Relaxed structures from a DFT study of these cases:
- W in place of one Si atom in the top plane of the Co/Si-terminated CoSi(100) surface
- W in place of one Si atom 0.6 Å below the Co/Si-terminated CoSi(100) surface
- W in place of one Si atom 3.0 Å below the Co/Si-terminated CoSi(100) surface
- W in place of one Si atom 4.4 Å below the Co/Si-terminated CoSi(100) surface

They can include metastable forms, forms that only their symmetry keeps from distorting, and reference structures, such as a clean host or a free molecule. Many lattices were held, and may come from another functional. Learned potentials proposed many of the starting structures, and made any amorphous part.

A slab (40 Co, 39 Si and 1 W atoms), relaxed in rev-vdW-DF2 with the first 24 atoms held:
80
Lattice="8.833 0 0 0 8.833 0 0 0 23.3" pbc="T T F"
Co 3.776 1.568 5.5
Co 8.193 1.568 5.5
Co 3.776 5.985 5.5
Co 8.193 5.985 5.5
Si 2.903 3.722 5.555
Si 7.319 3.722 5.555
Si 2.903 8.139 5.555
Si 7.319 8.139 5.555
Si 1.514 1.514 6.374
Si 5.93 1.514 6.374
Co 0.64 3.776 6.428
Co 5.056 3.776 6.428
Si 1.514 5.93 6.374
Si 5.93 5.93 6.374
Co 0.64 8.193 6.428
Co 5.056 8.193 6.428
Co 2.848 2.848 7.708
Co 7.265 2.848 7.708
Co 2.848 7.265 7.708
Co 7.265 7.265 7.708
Si 3.722 0.695 7.763
Si 8.139 0.695 7.763
Si 3.722 5.111 7.763
Si 8.139 5.111 7.763
Co 1.576 0.63 8.632
Co 5.991 0.633 8.631
Si 0.688 2.893 8.564
Si 5.103 2.893 8.565
Co 1.576 5.048 8.633
Co 5.992 5.048 8.633
Si 0.688 7.309 8.564
Si 5.103 7.308 8.564
Co 3.777 1.554 9.924
Co 8.194 1.553 9.92
Co 3.773 5.969 9.924
Co 8.197 5.973 9.923
Si 2.902 3.709 9.975
Si 7.321 3.709 9.97
Si 2.903 8.125 9.973
Si 7.321 8.125 9.97
Si 1.512 1.508 10.784
Si 5.929 1.506 10.784
Co 0.641 3.757 10.83
Co 5.056 3.762 10.832
Si 1.516 5.923 10.785
Si 5.928 5.921 10.787
Co 0.647 8.188 10.836
Co 5.061 8.171 10.821
Co 2.837 2.829 12.124
Co 7.264 2.841 12.119
Co 2.837 7.267 12.132
Co 7.252 7.258 12.123
Si 3.733 0.664 12.184
Si 8.129 0.671 12.184
Si 3.72 5.09 12.2
Si 8.134 5.085 12.192
Co 5.987 0.651 13.009
Si 0.696 2.902 13.014
Si 5.119 2.896 12.992
Co 1.568 5.065 13.003
Co 5.98 5.064 13.015
Si 0.681 7.292 12.982
Si 5.102 7.319 13
Co 1.563 0.658 13.068
Co 8.173 1.548 14.326
Co 3.744 1.568 14.307
Co 3.721 5.991 14.326
Co 8.136 5.979 14.308
Si 7.29 3.733 14.539
Si 7.275 8.142 14.547
Si 2.886 3.797 14.594
Si 2.862 8.112 14.616
Co 0.642 3.78 15.11
Co 5.097 3.771 15.115
Co 0.63 8.205 15.119
Co 5.08 8.219 15.106
Si 5.924 1.579 15.168
Si 1.452 5.989 15.18
Si 5.883 6.003 15.176
W 1.583 1.572 15.294

A slab (40 Co, 39 Si and 1 W atoms), relaxed in rev-vdW-DF2 with the first 24 atoms held:
80
Lattice="8.833 0 0 0 8.833 0 0 0 23.3" pbc="T T F"
Co 3.776 1.568 5.5
Co 8.193 1.568 5.5
Co 3.776 5.985 5.5
Co 8.193 5.985 5.5
Si 2.903 3.722 5.555
Si 7.319 3.722 5.555
Si 2.903 8.139 5.555
Si 7.319 8.139 5.555
Si 1.514 1.514 6.374
Si 5.93 1.514 6.374
Co 0.64 3.776 6.428
Co 5.056 3.776 6.428
Si 1.514 5.93 6.374
Si 5.93 5.93 6.374
Co 0.64 8.193 6.428
Co 5.056 8.193 6.428
Co 2.848 2.848 7.708
Co 7.265 2.848 7.708
Co 2.848 7.265 7.708
Co 7.265 7.265 7.708
Si 3.722 0.695 7.763
Si 8.139 0.695 7.763
Si 3.722 5.111 7.763
Si 8.139 5.111 7.763
Co 1.578 0.633 8.634
Co 5.989 0.634 8.633
Si 0.689 2.89 8.565
Si 5.103 2.892 8.566
Co 1.576 5.045 8.633
Co 5.989 5.047 8.632
Si 0.687 7.313 8.563
Si 5.103 7.307 8.564
Co 3.772 1.558 9.932
Co 8.196 1.557 9.922
Co 3.775 5.965 9.929
Co 8.189 5.974 9.912
Si 2.904 3.709 9.977
Si 7.32 3.709 9.97
Si 2.903 8.126 9.973
Si 7.321 8.13 9.969
Si 1.516 1.506 10.795
Si 5.929 1.504 10.788
Co 0.645 3.755 10.833
Co 5.059 3.759 10.838
Si 1.511 5.937 10.766
Si 5.932 5.921 10.784
Co 0.644 8.184 10.831
Co 5.061 8.171 10.822
Co 7.271 2.839 12.121
Co 2.849 7.255 12.125
Co 7.259 7.264 12.118
Si 3.731 0.646 12.192
Si 8.148 0.671 12.194
Co 2.866 2.842 12.161
Si 3.736 5.094 12.215
Si 8.131 5.107 12.164
Co 1.584 0.644 13.027
Co 5.999 0.652 13.01
Si 0.694 2.883 13.013
Si 5.121 2.895 13.017
Co 1.522 5.108 12.967
Co 6.005 5.067 13.018
Si 0.696 7.324 13.01
Si 5.123 7.319 12.999
Co 3.786 1.513 14.329
Co 8.165 1.545 14.32
Co 3.756 5.978 14.337
Co 8.164 5.974 14.31
Si 7.337 3.718 14.428
W 2.851 3.732 14.508
Si 7.331 8.145 14.537
Si 2.895 8.14 14.603
Co 5.142 3.797 15.146
Co 0.695 8.159 15.14
Co 5.126 8.192 15.105
Si 5.938 1.559 15.195
Co 0.634 3.742 15.203
Si 5.936 6.033 15.178
Si 1.488 1.518 15.265
Si 1.483 5.961 15.258

A slab (40 Co, 39 Si and 1 W atoms), relaxed in rev-vdW-DF2 with the first 24 atoms held:
80
Lattice="8.833 0 0 0 8.833 0 0 0 23.3" pbc="T T F"
Co 3.776 1.568 5.5
Co 8.193 1.568 5.5
Co 3.776 5.985 5.5
Co 8.193 5.985 5.5
Si 2.903 3.722 5.555
Si 7.319 3.722 5.555
Si 2.903 8.139 5.555
Si 7.319 8.139 5.555
Si 1.514 1.514 6.374
Si 5.93 1.514 6.374
Co 0.64 3.776 6.428
Co 5.056 3.776 6.428
Si 1.514 5.93 6.374
Si 5.93 5.93 6.374
Co 0.64 8.193 6.428
Co 5.056 8.193 6.428
Co 2.848 2.848 7.708
Co 7.265 2.848 7.708
Co 2.848 7.265 7.708
Co 7.265 7.265 7.708
Si 3.722 0.695 7.763
Si 8.139 0.695 7.763
Si 3.722 5.111 7.763
Si 8.139 5.111 7.763
Si 5.104 7.288 8.54
Co 1.572 0.641 8.643
Co 5.99 0.641 8.63
Si 0.684 2.895 8.57
Si 5.1 2.895 8.566
Co 5.99 5.037 8.626
Co 1.571 5.053 8.632
Si 0.689 7.312 8.568
Co 3.746 1.563 9.937
Co 8.188 1.556 9.934
Co 3.762 5.966 9.931
Co 8.197 5.962 9.92
Si 2.882 3.729 9.982
Si 7.312 3.708 9.979
Si 2.897 8.119 9.98
Si 7.35 8.126 9.955
Co 5.135 8.106 10.742
Si 1.502 1.524 10.819
Si 5.927 1.509 10.783
Co 0.632 3.765 10.844
Co 5.035 3.762 10.843
Si 1.496 5.923 10.799
Si 5.94 5.897 10.78
Co 0.644 8.188 10.849
Co 7.227 2.866 12.142
Co 7.259 7.265 12.121
W 3.735 0.647 12.222
Si 8.135 0.701 12.206
Co 2.79 2.901 12.197
Si 3.699 5.095 12.222
Si 8.122 5.105 12.206
Co 2.806 7.262 12.167
Co 6.006 0.696 13.034
Si 5.076 2.924 13.044
Co 1.533 5.101 13.046
Co 5.962 5.095 13.024
Si 0.643 7.328 13.035
Si 5.129 7.311 12.996
Co 1.483 0.72 13.095
Si 0.634 2.949 13.053
Co 8.09 1.609 14.349
Co 3.687 6.029 14.328
Co 8.097 6.015 14.336
Co 3.641 1.65 14.428
Si 2.836 3.823 14.626
Si 7.271 3.775 14.556
Si 2.826 8.203 14.598
Si 7.27 8.189 14.573
Co 5.058 3.842 15.131
Co 5.034 8.269 15.065
Si 5.853 1.634 15.245
Co 0.626 3.828 15.17
Si 1.427 6.041 15.212
Si 5.843 6.066 15.186
Co 0.627 8.232 15.155
Si 1.377 1.626 15.276

A slab (40 Co, 39 Si and 1 W atoms), relaxed in rev-vdW-DF2 with the first 24 atoms held:
80
Lattice="8.833 0 0 0 8.833 0 0 0 23.3" pbc="T T F"
Co 3.776 1.568 5.5
Co 8.193 1.568 5.5
Co 3.776 5.985 5.5
Co 8.193 5.985 5.5
Si 2.903 3.722 5.555
Si 7.319 3.722 5.555
Si 2.903 8.139 5.555
Si 7.319 8.139 5.555
Si 1.514 1.514 6.374
Si 5.93 1.514 6.374
Co 0.64 3.776 6.428
Co 5.056 3.776 6.428
Si 1.514 5.93 6.374
Si 5.93 5.93 6.374
Co 0.64 8.193 6.428
Co 5.056 8.193 6.428
Co 2.848 2.848 7.708
Co 7.265 2.848 7.708
Co 2.848 7.265 7.708
Co 7.265 7.265 7.708
Si 3.722 0.695 7.763
Si 8.139 0.695 7.763
Si 3.722 5.111 7.763
Si 8.139 5.111 7.763
Si 5.101 7.287 8.549
Co 1.566 0.633 8.637
Co 5.968 0.615 8.61
Si 0.697 2.906 8.565
Si 5.104 2.89 8.57
Co 5.995 5.048 8.644
Co 1.572 5.063 8.641
Si 0.681 7.314 8.567
Co 3.747 1.537 9.914
Co 8.226 1.553 9.93
Co 3.779 5.969 9.929
Co 8.196 5.987 9.945
Si 2.895 3.73 9.978
Si 7.359 3.745 10.003
Si 2.882 8.114 9.976
Si 7.317 8.137 9.983
Si 1.542 1.52 10.808
Co 5.064 3.795 10.832
Si 1.527 5.944 10.809
Si 5.942 5.954 10.808
Co 0.646 8.193 10.846
Co 5.043 8.154 10.805
W 6.01 1.583 10.871
Co 0.667 3.782 10.856
Co 2.879 2.869 12.142
Si 3.753 0.691 12.209
Si 3.749 5.127 12.223
Si 8.193 5.166 12.236
Co 2.87 7.285 12.151
Co 7.273 7.297 12.159
Si 8.181 0.703 12.26
Co 7.382 2.98 12.299
Co 1.605 0.688 13.038
Co 1.611 5.114 13.046
Si 5.127 7.331 13.046
Si 0.723 7.353 13.039
Co 6.005 0.672 13.079
Si 0.772 2.935 13.062
Si 5.135 2.95 13.056
Co 6.017 5.113 13.055
Co 3.759 1.596 14.343
Co 8.183 1.606 14.379
Co 3.76 6.011 14.353
Co 8.179 6.034 14.367
Si 2.935 3.771 14.569
Si 7.35 3.797 14.641
Si 2.932 8.186 14.567
Si 7.347 8.191 14.623
Co 0.725 8.247 15.149
Si 1.515 1.621 15.221
Co 0.73 3.831 15.162
Co 5.131 3.816 15.16
Si 1.512 6.049 15.211
Si 5.92 6.035 15.226
Co 5.127 8.233 15.17
Si 5.913 1.618 15.254
